Relaxed point defects in Zn20Si18Ge2N39As (P1)

Each is one defect in a periodic cell, named by the atoms that it adds and removes. Nearby atoms may have rearranged, and its site needn't be the most stable one. Unless it was free, the lattice is the bulk crystal's, which may come from another functional.

One Zn vacancy (As2Ge4N78Si36Zn39), relaxed in r2SCAN:
159
Lattice="-0.0085 12.6234 -0.0003 0.4024 6.3023 -11.4261 -11.7298 -18.9354 0.0001" pbc="T T T"
Si -5.638 -0.744 -11.151
N -7.678 -3.9 -11.059
Zn -5.723 2.372 -11.1
Si -5.707 5.527 -11.122
Zn -5.683 8.65 -11.123
N -7.724 2.437 -11.047
N -7.349 -0.864 -10.908
N -7.434 5.4 -10.853
N -2.503 3.787 -10.726
N -2.514 10.106 -10.73
N -2.654 0.972 -10.314
Zn -1.528 5.545 -10.336
N -2.653 7.284 -10.333
Si -1.603 8.694 -10.269
Zn -1.546 11.857 -10.322
Si -1.594 14.987 -10.304
Ge -7.88 -2.386 -10.017
Zn -8.153 0.774 -9.966
N -10.229 -5.79 -9.862
Zn -8.176 -5.537 -9.936
N -10.18 0.642 -9.912
Ge -8.14 3.884 -9.938
As -10.087 -2.517 -9.749
N -4.87 -0.605 -9.577
N -4.884 5.7 -9.577
N -5.007 2.207 -9.16
Zn -3.89 3.954 -9.186
Si -3.951 7.11 -9.152
N -5.011 8.511 -9.166
Zn -3.899 10.264 -9.181
Si -3.95 0.805 -9.142
As -10.238 -9.767 -8.869
Ge -10.576 -7.272 -8.77
Ge -10.647 -0.621 -8.702
N -0.999 15.169 -8.652
Zn -10.742 -4.341 -8.573
N -1.083 8.876 -8.638
N -0.71 11.738 -8.468
N -0.729 5.462 -8.441
N -7.152 -2.492 -8.317
N -7.177 3.822 -8.315
N -7.399 -5.321 -8.006
Si -6.288 -3.947 -7.967
Zn -6.23 -0.733 -8.018
N -7.391 0.996 -8.022
Si -6.292 2.381 -7.972
Zn -6.242 5.573 -8.034
Si -1.221 3.971 -7.653
Si -1.269 10.285 -7.662
Zn -1.315 7.193 -7.613
Zn -1.326 13.44 -7.602
N -3.339 0.639 -7.504
N -3.345 6.946 -7.514
N -2.94 4.118 -7.348
N -2.979 10.447 -7.332
N -9.636 -6.92 -7.162
N -9.661 -0.54 -7.135
N -9.748 -10.325 -6.909
Zn -8.678 -2.351 -6.925
Zn -8.539 -8.573 -6.824
Si -8.69 -5.505 -6.816
N -9.789 -4.138 -6.805
Si -8.679 0.846 -6.843
Si -3.585 -0.766 -6.506
Zn -3.621 2.387 -6.493
Si -3.566 5.536 -6.523
Zn -3.632 8.693 -6.496
N -5.652 -3.774 -6.348
N -5.653 2.541 -6.347
N -5.298 -0.933 -6.197
N -5.28 5.364 -6.205
N -0.354 10.127 -6.154
N -0.32 3.799 -6.139
Zn -11.07 -13.377 -5.701
Si -11.132 -10.201 -5.747
Zn -11.071 -7.062 -5.737
Si -11.12 -3.924 -5.694
N -0.445 7.321 -5.748
N -0.467 13.619 -5.73
Zn -5.969 -5.517 -5.351
Si -5.944 -2.351 -5.381
Si -5.915 3.96 -5.365
Zn -5.987 0.808 -5.344
N -8.005 -5.668 -5.216
N -8.04 0.67 -5.229
N -7.671 -2.168 -5.1
N -7.627 -8.481 -5.043
N -2.713 -0.592 -4.988
N -2.695 5.715 -5.001
Si -1.773 0.819 -4.586
N -2.828 2.223 -4.593
Zn -1.708 3.963 -4.617
Si -1.76 7.13 -4.593
N -2.829 8.528 -4.596
Zn -1.724 10.281 -4.619
Si -8.312 -0.763 -4.254
Zn -8.361 -10.223 -4.218
N -10.426 -10.059 -4.152
Si -8.292 -7.07 -4.226
Zn -8.369 -3.915 -4.239
N -10.434 -3.75 -4.093
N -10.029 -7.238 -3.962
N -10.03 -13.556 -3.937
N -5.096 -2.522 -3.852
N -5.078 3.795 -3.835
N -5.192 -5.334 -3.467
Zn -4.105 -0.773 -3.477
N -5.201 0.981 -3.46
Zn -4.087 5.548 -3.479
Si -4.144 -3.925 -3.447
Si -4.142 2.384 -3.435
Si -10.673 -8.653 -3.154
Si -10.671 -14.965 -3.115
Zn -10.755 -11.798 -3.098
Zn -10.767 -5.506 -3.098
N -1.088 0.649 -2.986
N -1.074 6.942 -2.988
N -0.673 4.132 -2.795
N -0.681 10.457 -2.819
N -7.453 -6.911 -2.699
N -7.468 -0.606 -2.723
N -7.579 -10.432 -2.353
N -7.587 -4.111 -2.355
Zn -6.467 -8.667 -2.323
Si -6.501 -5.501 -2.31
Zn -6.475 -2.356 -2.326
Si -6.515 0.796 -2.309
Si -1.376 -0.752 -2.003
Zn -1.443 2.364 -1.966
Si -1.363 5.546 -1.992
Zn -1.457 8.673 -1.99
N -3.466 -3.749 -1.84
N -3.461 2.551 -1.826
N -3.088 -0.952 -1.702
N -3.073 5.366 -1.695
N -9.816 -8.853 -1.643
N -9.834 -2.529 -1.57
Zn -8.838 -13.383 -1.185
N -10.001 -11.643 -1.188
Si -8.884 -10.272 -1.187
Zn -8.861 -7.084 -1.201
N -10.004 -5.33 -1.212
Si -8.883 -3.965 -1.181
Zn -3.756 -5.496 -0.818
Si -3.734 -2.345 -0.84
Zn -3.784 0.79 -0.815
Si -3.726 3.967 -0.843
N -5.774 -5.654 -0.721
N -5.813 0.611 -0.714
N -5.432 -8.479 -0.548
N -5.454 -2.178 -0.538
N -0.577 -0.555 -0.472
Zn -11.415 -15.038 -0.353
Zn -11.436 -8.706 -0.393
N -0.536 5.68 -0.44
N -0.74 8.43 -0.087
Si -11.299 -18.136 -0.038
Si -11.323 -11.843 -0.029
N -0.655 2.214 -0.006
